Relaxed structures: Ge/In0.625Al0.25Ga0.125P on Ge(110)

Each layer is strained to the substrate's lattice, and an alloy is one quasirandom cell.

Bulk In0.625Al0.25Ga0.125P, strained in its (110) plane (4 Al, 2 Ga, 10 In and 16 P atoms), relaxed in r2SCAN+rVV10:
32
Lattice="7.9903 0 0 0 11.3 0 0 0 8.152" pbc="T T T"
P 2.004 4.133 0.906
P 5.891 9.906 0.906
Al 4.032 0.057 0.989
In 7.952 0.063 0.98
P 5.978 4.019 1.02
In 4.03 5.6 0.983
In 7.949 5.608 0.983
P 2.095 10.027 1.022
P 4.105 1.295 3.06
P 7.887 1.463 3.057
In 2.041 2.785 3.058
Ga 5.954 2.764 3.06
P 3.995 7.001 3.056
P 0 7.054 3.056
In 2.029 8.543 3.057
In 5.962 8.544 3.056
Ga 4.035 0.057 5.13
In 7.955 0.064 5.134
P 5.979 4.022 5.094
In 4.03 5.602 5.13
In 7.95 5.608 5.128
P 2.097 10.025 5.094
P 2.004 4.135 5.207
P 5.896 9.906 5.205
P 4.001 1.407 7.135
P 0.003 1.584 7.133
Al 2.036 2.783 7.131
Al 5.961 2.777 7.131
P 4.104 7.117 7.133
P 7.883 7.171 7.131
In 2.029 8.545 7.134
Al 5.961 8.534 7.133

A superlattice of the two layers (8 Al, 4 Ga, 64 Ge, 20 In and 32 P atoms), relaxed in r2SCAN:
128
Lattice="7.9903 0 0 0 11.3 0 0 0 32.2846" pbc="T T T"
Ge 2.009 4.304 0.9
Ge 5.981 4.273 0.897
Ge 5.994 9.959 0.923
Ge 4.018 0.107 0.971
Ge 7.965 0.11 1.042
Ge 4.011 5.711 1.028
Ge 7.973 5.705 0.98
Ge 1.994 10.045 1.034
Ge 4 1.581 2.945
Ge 7.986 7.2 2.942
Ge 7.983 1.58 2.99
Ge 1.995 2.991 2.966
Ge 5.994 2.991 2.98
Ge 3.999 7.214 2.965
Ge 1.995 8.623 3.006
Ge 5.995 8.631 2.973
Ge 3.993 0.141 4.943
Ge 0.001 0.142 4.966
Ge 1.998 4.382 4.977
Ge 5.991 4.391 4.983
Ge 0.001 5.799 4.956
Ge 3.992 5.8 4.963
Ge 1.995 10.025 5.002
Ge 5.994 10.03 4.977
Ge 3.995 1.552 6.955
Ge 7.989 1.558 6.955
Ge 1.998 2.968 6.975
Ge 5.991 2.97 6.981
Ge 0 7.211 6.959
Ge 3.995 7.211 6.958
Ge 1.998 8.623 6.999
Ge 5.991 8.624 6.978
Ge 7.989 0.15 8.948
Ge 3.996 5.792 8.945
Ge 3.996 0.151 8.97
Ge 1.998 4.381 8.975
Ge 5.991 4.377 8.991
Ge 7.989 5.791 8.952
Ge 1.996 10.038 8.993
Ge 5.993 10.035 8.979
Ge 0 1.563 10.934
Ge 3.996 7.207 10.929
Ge 3.994 1.564 10.975
Ge 1.995 2.977 10.985
Ge 5.994 2.975 11.011
Ge -0.001 7.195 10.953
Ge 1.995 8.613 10.984
Ge 5.994 8.614 10.976
Ge 0.001 0.147 12.91
Ge 3.994 5.806 12.917
Ge 3.993 0.156 12.976
Ge 2.006 4.391 12.994
Ge 5.985 4.394 13.03
Ge 0.001 5.806 12.966
Ge 2 10.041 12.975
Ge 5.989 10.051 12.963
Ge 0.001 1.531 14.894
Ge 2.023 2.878 14.935
Ge 4.002 7.169 14.92
Ge 2.014 8.581 14.946
Ge 5.977 8.585 14.927
Ge 5.969 2.878 14.988
Ge 7.983 7.193 14.972
Ge 3.996 1.436 15.06
In 4.021 5.553 16.94
P 2.089 9.841 16.937
P 5.904 9.805 16.939
In 7.975 11.264 16.933
P 1.998 4.058 16.953
In 7.96 5.559 16.992
Al 4.016 11.221 17.041
P 5.985 3.974 17.083
In 2.034 8.396 19.029
P 4.1 1.139 19.104
P 7.892 1.3 19.058
In 2.038 2.629 19.06
Ga 5.96 2.606 19.058
P 0.004 6.927 19.11
P 3.995 6.857 19.081
In 5.961 8.394 19.072
P 5.981 3.872 21.09
In 4.031 5.453 21.149
P 2.1 9.885 21.068
In 7.957 11.22 21.148
P 2.004 3.987 21.206
In 7.95 5.459 21.155
P 5.896 9.765 21.215
Ga 4.036 11.215 21.162
P 4 1.27 23.149
Al 2.033 2.642 23.13
Al 5.964 2.632 23.124
P 7.883 7.027 23.148
In 2.03 8.397 23.107
Al 5.962 8.389 23.134
P 0.004 1.437 23.151
P 4.106 6.97 23.152
P 2.004 3.998 25.049
P 5.889 9.765 25.05
P 2.098 9.878 25.147
Al 4.03 11.21 25.134
P 5.98 3.885 25.15
In 4.029 5.464 25.164
In 7.95 5.472 25.151
In 7.955 11.214 25.151
P 4.106 1.149 27.193
P 7.886 1.308 27.239
In 2.038 2.632 27.18
Ga 5.958 2.616 27.165
P 0.001 6.926 27.221
P 3.995 6.86 27.25
In 2.031 8.409 27.19
In 5.96 8.408 27.195
P 5.985 3.88 29.172
P 2.096 9.886 29.226
P 1.996 3.988 29.316
In 4.029 5.454 29.332
In 7.949 5.462 29.28
P 5.895 9.759 29.345
Ga 4.033 11.217 29.262
In 7.955 11.227 29.341
P 3.998 1.348 31.217
Al 5.972 2.716 31.23
Al 2.02 2.714 31.279
P 4.087 6.99 31.35
P 7.896 7.011 31.299
In 2.012 8.449 31.298
Al 5.976 8.406 31.283
P 7.989 1.442 31.386
